Relaxed structures from a DFT study of AlEt3 adsorbed on 4H-SiC(0001), with one H on each top Si atom

They can include metastable forms and reference structures, such as a clean host or a free molecule. Learned potentials proposed many of the starting structures, and made any amorphous part.

A slab (AlC54H39Si48), relaxed in r2SCAN+rVV10 with the first 36 atoms held:
142
Lattice="10.6518 0 0 -5.3259 9.2248 0 0 0 32" pbc="T T F"
H 0 0 5
H 5.326 0 5
H 2.663 1.537 5
H 7.989 1.537 5
H 0 3.075 5
H 5.326 3.075 5
H -2.663 4.612 5
H 2.663 4.612 5
H 0 6.15 5
H 5.326 6.15 5
H -2.663 7.687 5
H 2.663 7.687 5
C 0 0 6.098
C 5.326 0 6.098
C 2.663 1.537 6.098
C 7.989 1.537 6.098
C 0 3.075 6.098
C 5.326 3.075 6.098
C -2.663 4.612 6.098
C 2.663 4.612 6.098
C 0 6.15 6.098
C 5.326 6.15 6.098
C -2.663 7.687 6.098
C 2.663 7.687 6.098
Si 3.551 0 6.729
Si 8.877 0 6.729
Si 0.888 1.537 6.729
Si 6.213 1.537 6.729
Si -1.775 3.075 6.729
Si 3.551 3.075 6.729
Si 0.888 4.612 6.729
Si 6.213 4.612 6.729
Si -1.775 6.15 6.729
Si 3.551 6.15 6.729
Si -4.438 7.687 6.729
Si 0.888 7.687 6.729
C 3.551 0 8.617
C 8.877 0 8.617
C 0.888 1.537 8.617
C 6.214 1.537 8.617
C -1.775 3.075 8.617
C 3.551 3.075 8.617
C 0.888 4.612 8.617
C 6.214 4.612 8.617
C -1.775 6.15 8.617
C 3.551 6.15 8.617
C -4.438 7.687 8.617
C 0.888 7.687 8.617
Si 0 0 9.246
Si 5.326 -0.001 9.246
Si 2.663 1.537 9.245
Si 7.989 1.537 9.246
Si 0 3.075 9.246
Si 5.326 3.075 9.246
Si -2.663 4.612 9.245
Si 2.663 4.612 9.246
Si 0 6.149 9.246
Si 5.326 6.15 9.246
Si -2.663 7.687 9.246
Si 2.663 7.687 9.246
C 0 0 11.129
C 5.326 -0.001 11.129
C 2.663 1.537 11.127
C 7.989 1.537 11.13
C 0 3.075 11.13
C 5.326 3.075 11.13
C -2.663 4.612 11.13
C 2.663 4.612 11.128
C 0 6.149 11.13
C 5.326 6.15 11.13
C -2.663 7.687 11.13
C 2.663 7.687 11.13
Si 1.775 0.001 11.763
Si 7.101 -0.001 11.764
Si -0.888 1.536 11.764
Si 4.438 1.536 11.763
Si 1.776 3.075 11.763
Si 7.101 3.075 11.764
Si -0.887 4.612 11.764
Si 4.438 4.612 11.764
Si -3.55 6.15 11.764
Si 1.776 6.149 11.764
Si -0.887 7.687 11.764
Si 4.438 7.688 11.764
C 1.775 0.001 13.653
C 7.101 0 13.656
C -0.888 1.536 13.655
C 4.438 1.536 13.653
C 1.777 3.075 13.653
C 7.101 3.075 13.658
C -0.888 4.612 13.658
C 4.438 4.613 13.655
C -3.55 6.149 13.659
C 1.776 6.149 13.656
C -0.887 7.687 13.655
C 4.438 7.687 13.656
Si 0.001 0 14.275
Si 5.326 0 14.275
Si 2.663 1.537 14.274
Si 7.989 1.536 14.272
Si 0.003 3.072 14.271
Si 5.322 3.073 14.271
Si -2.663 4.612 14.263
Si 2.663 4.612 14.275
Si 5.325 6.15 14.273
Si 0.001 6.15 14.273
Si -2.662 7.691 14.272
Si 2.663 7.687 14.275
H 0.003 -0.001 15.766
H 5.325 0.002 15.766
H 2.663 1.537 15.765
H 7.986 1.538 15.763
H 0.009 3.07 15.757
H 5.318 3.069 15.757
H -2.663 4.611 15.769
H 2.661 4.61 15.766
H 0.001 6.146 15.763
H 5.328 6.152 15.763
H -2.664 7.697 15.758
H 2.663 7.687 15.765
H 9.513 1.92 17.565
H 4.902 4.629 17.577
H -1.102 7.261 17.575
H 6.527 2.625 17.656
H -0.223 4.331 17.66
H -3.649 6.853 17.659
Al 7.986 4.601 18.354
H 0.34 2.029 18.51
C -0.701 2.365 18.462
H 4.256 3.288 18.514
C 6.457 3.368 18.462
C -0.833 3.894 18.462
C 5.069 4.02 18.469
C -2.969 6.542 18.463
C -1.71 7.418 18.47
H -1.938 8.488 18.518
H 9.428 1.921 19.313
H 4.948 4.689 19.325
H -1.068 7.186 19.323
H 6.59 2.772 19.377
H -0.387 4.304 19.38
H -3.55 6.723 19.379

A slab (AlC54H39Si48), relaxed in r2SCAN+rVV10 with the first 36 atoms held:
142
Lattice="10.6518 0 0 -5.3259 9.2248 0 0 0 32" pbc="T T F"
H 0 0 5
H 5.326 0 5
H 2.663 1.537 5
H 7.989 1.537 5
H 0 3.075 5
H 5.326 3.075 5
H -2.663 4.612 5
H 2.663 4.612 5
H 0 6.15 5
H 5.326 6.15 5
H -2.663 7.687 5
H 2.663 7.687 5
C 0 0 6.098
C 5.326 0 6.098
C 2.663 1.537 6.098
C 7.989 1.537 6.098
C 0 3.075 6.098
C 5.326 3.075 6.098
C -2.663 4.612 6.098
C 2.663 4.612 6.098
C 0 6.15 6.098
C 5.326 6.15 6.098
C -2.663 7.687 6.098
C 2.663 7.687 6.098
Si 3.551 0 6.729
Si 8.877 0 6.729
Si 0.888 1.537 6.729
Si 6.213 1.537 6.729
Si -1.775 3.075 6.729
Si 3.551 3.075 6.729
Si 0.888 4.612 6.729
Si 6.213 4.612 6.729
Si -1.775 6.15 6.729
Si 3.551 6.15 6.729
Si -4.438 7.687 6.729
Si 0.888 7.687 6.729
C 3.551 0 8.617
C 8.877 0 8.617
C 0.888 1.537 8.617
C 6.214 1.537 8.617
C -1.775 3.075 8.617
C 3.551 3.075 8.617
C 0.888 4.612 8.617
C 6.214 4.612 8.617
C -1.775 6.15 8.617
C 3.551 6.15 8.617
C -4.438 7.687 8.617
C 0.888 7.687 8.617
Si 0 0 9.246
Si 5.326 0 9.246
Si 2.664 1.537 9.246
Si 7.989 1.538 9.246
Si 0 3.075 9.246
Si 5.326 3.075 9.246
Si -2.663 4.612 9.246
Si 2.663 4.612 9.246
Si 0 6.15 9.245
Si 5.326 6.15 9.246
Si -2.663 7.687 9.246
Si 2.663 7.687 9.246
C 0.001 0 11.13
C 5.326 0 11.13
C 2.664 1.537 11.13
C 7.989 1.538 11.13
C 0 3.074 11.129
C 5.326 3.075 11.13
C -2.663 4.612 11.13
C 2.664 4.612 11.13
C 0 6.149 11.128
C 5.326 6.149 11.13
C -2.663 7.687 11.128
C 2.664 7.687 11.129
Si 1.776 -0.001 11.765
Si 7.102 -0.001 11.763
Si -0.887 1.537 11.765
Si 4.439 1.537 11.764
Si 1.775 3.075 11.763
Si 7.102 3.075 11.764
Si -0.886 4.612 11.763
Si 4.439 4.612 11.764
Si -3.55 6.15 11.763
Si 1.775 6.15 11.764
Si -0.888 7.686 11.763
Si 4.438 7.687 11.765
C 1.776 0 13.657
C -0.887 1.537 13.657
C 4.439 1.537 13.66
C 1.775 3.075 13.654
C 7.102 3.075 13.659
C -0.886 4.612 13.654
C 4.439 4.612 13.659
C -3.549 6.15 13.653
C 1.775 6.151 13.654
C -0.888 7.686 13.654
C 4.439 7.687 13.657
C 1.776 9.223 13.654
Si 0.001 0 14.276
Si 2.661 1.538 14.273
Si 7.989 1.534 14.273
Si 0 3.075 14.275
Si 5.327 3.075 14.264
Si -2.66 4.615 14.271
Si 2.66 4.613 14.272
Si 0 6.149 14.274
Si 5.329 6.151 14.273
Si -2.662 7.686 14.275
Si 2.663 7.686 14.275
Si 0.002 9.22 14.271
H 0 0 15.766
H 2.66 1.544 15.763
H 7.985 1.53 15.762
H 0.003 3.077 15.766
H 5.328 3.075 15.77
H -2.655 4.619 15.758
H 2.654 4.615 15.758
H 0 6.149 15.765
H 5.336 6.149 15.763
H -2.662 7.683 15.766
H 2.66 7.688 15.766
H 0.003 9.214 15.758
H 3.768 0.412 17.594
H 8.439 3.035 17.583
H 3.837 5.758 17.592
H 6.316 0.801 17.677
H 2.907 3.358 17.681
H 6.823 5.039 17.691
Al 5.35 3.063 18.373
C 4.373 0.254 18.491
C 5.64 1.12 18.482
C 8.272 3.624 18.488
C 3.523 3.784 18.484
C 6.887 4.286 18.488
C 3.407 5.314 18.494
H -0.733 8.408 18.545
H -1.564 4.351 18.553
H 2.37 5.66 18.558
H 3.732 0.496 19.342
H 8.384 2.936 19.329
H 3.945 5.749 19.339
H 6.22 0.935 19.398
H 3.075 3.374 19.401
H 6.758 4.872 19.41

A slab (AlC54H39Si48), relaxed in r2SCAN+rVV10 with the first 36 atoms held:
142
Lattice="10.6518 0 0 -5.3259 9.2248 0 0 0 32" pbc="T T F"
H 0 0 5
H 5.326 0 5
H 2.663 1.537 5
H 7.989 1.537 5
H 0 3.075 5
H 5.326 3.075 5
H -2.663 4.612 5
H 2.663 4.612 5
H 0 6.15 5
H 5.326 6.15 5
H -2.663 7.687 5
H 2.663 7.687 5
C 0 0 6.098
C 5.326 0 6.098
C 2.663 1.537 6.098
C 7.989 1.537 6.098
C 0 3.075 6.098
C 5.326 3.075 6.098
C -2.663 4.612 6.098
C 2.663 4.612 6.098
C 0 6.15 6.098
C 5.326 6.15 6.098
C -2.663 7.687 6.098
C 2.663 7.687 6.098
Si 3.551 0 6.729
Si 8.877 0 6.729
Si 0.888 1.537 6.729
Si 6.213 1.537 6.729
Si -1.775 3.075 6.729
Si 3.551 3.075 6.729
Si 0.888 4.612 6.729
Si 6.213 4.612 6.729
Si -1.775 6.15 6.729
Si 3.551 6.15 6.729
Si -4.438 7.687 6.729
Si 0.888 7.687 6.729
C 3.551 0 8.617
C 8.877 0 8.617
C 0.888 1.537 8.617
C 6.214 1.537 8.617
C -1.775 3.075 8.617
C 3.551 3.075 8.617
C 0.888 4.612 8.617
C 6.214 4.612 8.617
C -1.775 6.15 8.617
C 3.551 6.15 8.617
C -4.438 7.687 8.617
C 0.888 7.687 8.617
Si 0 0 9.246
Si 5.326 0 9.246
Si 2.663 1.537 9.246
Si 7.989 1.538 9.245
Si 0.001 3.075 9.246
Si 5.326 3.075 9.247
Si -2.663 4.612 9.246
Si 2.663 4.612 9.246
Si 0 6.15 9.246
Si 5.326 6.149 9.246
Si -2.663 7.687 9.246
Si 2.663 7.687 9.245
C 0.001 -0.001 11.129
C 5.326 0 11.129
C 2.663 1.537 11.13
C 7.989 1.538 11.129
C 0.001 3.075 11.129
C 5.326 3.074 11.13
C -2.663 4.612 11.129
C 2.664 4.612 11.13
C 0.001 6.149 11.129
C 5.326 6.149 11.129
C -2.663 7.687 11.129
C 2.663 7.687 11.129
Si 1.776 0 11.765
Si 7.101 0 11.762
Si -0.887 1.538 11.762
Si 4.438 1.537 11.765
Si 1.776 3.075 11.765
Si 7.102 3.075 11.765
Si -0.888 4.612 11.764
Si 4.439 4.612 11.765
Si -3.55 6.15 11.764
Si 1.776 6.149 11.765
Si -0.887 7.687 11.764
Si 4.439 7.686 11.762
C 1.775 -0.001 13.659
C 7.101 0.001 13.653
C -0.886 1.537 13.654
C 4.438 1.537 13.658
C 1.776 3.075 13.658
C 7.102 3.074 13.659
C -0.888 4.612 13.654
C 4.439 4.611 13.658
C -3.55 6.15 13.655
C 1.776 6.15 13.659
C -0.887 7.686 13.655
C 4.438 7.685 13.654
Si 2.663 1.538 14.277
Si 7.992 1.536 14.267
Si 0 3.076 14.274
Si 5.326 3.074 14.277
Si -2.662 4.614 14.274
Si 2.664 4.613 14.277
Si -0.001 6.149 14.274
Si 5.328 6.149 14.274
Si -2.661 7.686 14.274
Si 2.663 7.69 14.267
Si -0.001 9.224 14.274
Si 5.324 9.223 14.267
H 2.66 1.536 15.768
H 8.004 1.525 15.76
H -0.001 3.078 15.763
H 5.329 3.072 15.768
H -2.664 4.62 15.764
H 2.664 4.615 15.767
H -0.006 6.144 15.764
H 5.33 6.149 15.763
H -2.654 7.684 15.764
H 2.666 7.706 15.76
H -0.002 9.221 15.763
H 5.309 9.217 15.76
H 8.589 3.049 17.593
H 1.042 7.456 17.591
H -4.322 7.943 17.594
H 6.58 0.795 17.681
H 0.053 1.584 17.674
H 4.004 6.841 17.676
Al 3.546 9.223 18.439
C 6.912 0.144 18.501
C -0.673 1.622 18.497
C -1.426 2.958 18.477
H -0.754 3.822 18.476
H 6.346 6.423 18.479
C 5.933 7.437 18.478
C 4.4 7.453 18.498
C 0.806 8.049 18.478
H -0.279 8.199 18.483
H 8.569 3.06 19.344
H 1.05 7.425 19.342
H -4.302 7.957 19.345
H 6.653 0.714 19.405
H -0.047 1.562 19.399
H 4.035 6.941 19.401
